Relaxed surfaces of Y2NiIn8 (P4/mmm)

Miller indices refer to the conventional cell with roughly a = 4.6 Å, c = 12.1 Å. A slab's termination, or an adsorbate's site, needn't be the most stable one. Unless it was free, the lattice is the bulk crystal's, which may come from another functional.

A (113) slab with N added as an adsorbate (24 In, 1 N, 3 Ni and 6 Y atoms), relaxed in RPBE with the first 18 atoms held:
34
Lattice="6.645 0 0 3.3225 15.8135 0 0 0 21.1627" pbc="T T F"
In 4.888 15.666 6.343
In 8.4 15.667 6.342
In 3.323 2.907 6.427
In 1.688 5.811 6.534
In 4.957 5.812 6.535
In 6.646 8.748 6.568
Y 6.645 2.792 6.718
In 4.994 11.718 6.806
In 8.292 11.717 6.806
Y 3.322 8.775 6.888
Ni 6.645 13.856 7.147
Y 3.324 0.772 9.042
In 5.02 13.685 9.217
In 8.273 13.687 9.215
In 6.646 0.757 9.274
In 1.661 3.718 9.331
In 4.984 3.718 9.331
Ni 3.323 11.625 9.331
In 3.156 6.671 9.342
In 8.215 9.597 9.413
In 4.983 9.556 9.539
Y 6.412 6.597 10.182
Ni 6.729 9.583 11.562
In 8.425 11.628 11.849
Y 3.368 14.535 11.789
In 5.09 11.707 11.859
In 1.748 1.607 11.996
Y 3.712 4.83 12
In 5.107 1.734 12.072
N 5.542 5.936 12.078
In 6.732 14.576 12.126
In 1.956 7.954 12.416
In 7.188 4.588 12.808
In 4.951 8.127 12.75

A (113) slab (24 In, 3 Ni and 6 Y atoms), relaxed in RPBE with the first 18 atoms held:
33
Lattice="6.645 0 0 3.3225 15.8135 0 0 0 21.1627" pbc="T T F"
In 4.888 15.666 6.343
In 8.4 15.667 6.342
In 3.323 2.907 6.427
In 1.688 5.811 6.534
In 4.957 5.812 6.535
In 6.646 8.748 6.568
Y 6.645 2.792 6.718
In 4.994 11.718 6.806
In 8.292 11.717 6.806
Y 3.322 8.775 6.888
Ni 6.645 13.856 7.147
Y 3.324 0.772 9.042
In 5.02 13.685 9.217
In 8.273 13.687 9.215
In 6.646 0.757 9.274
In 1.661 3.718 9.331
In 4.984 3.718 9.331
Ni 3.323 11.625 9.331
In 3.322 6.671 9.379
In 8.265 9.579 9.447
In 5.017 9.577 9.451
Y 6.635 6.666 9.61
Ni 6.64 9.401 11.519
Y 3.319 14.478 11.785
Y 3.321 4.637 11.943
In 4.972 11.536 11.866
In 8.284 11.545 11.87
In 1.628 1.622 12.12
In 5.001 1.635 12.085
In 6.642 14.521 12.098
In 6.642 4.53 12.227
In 1.752 7.584 12.307
In 4.889 7.579 12.305
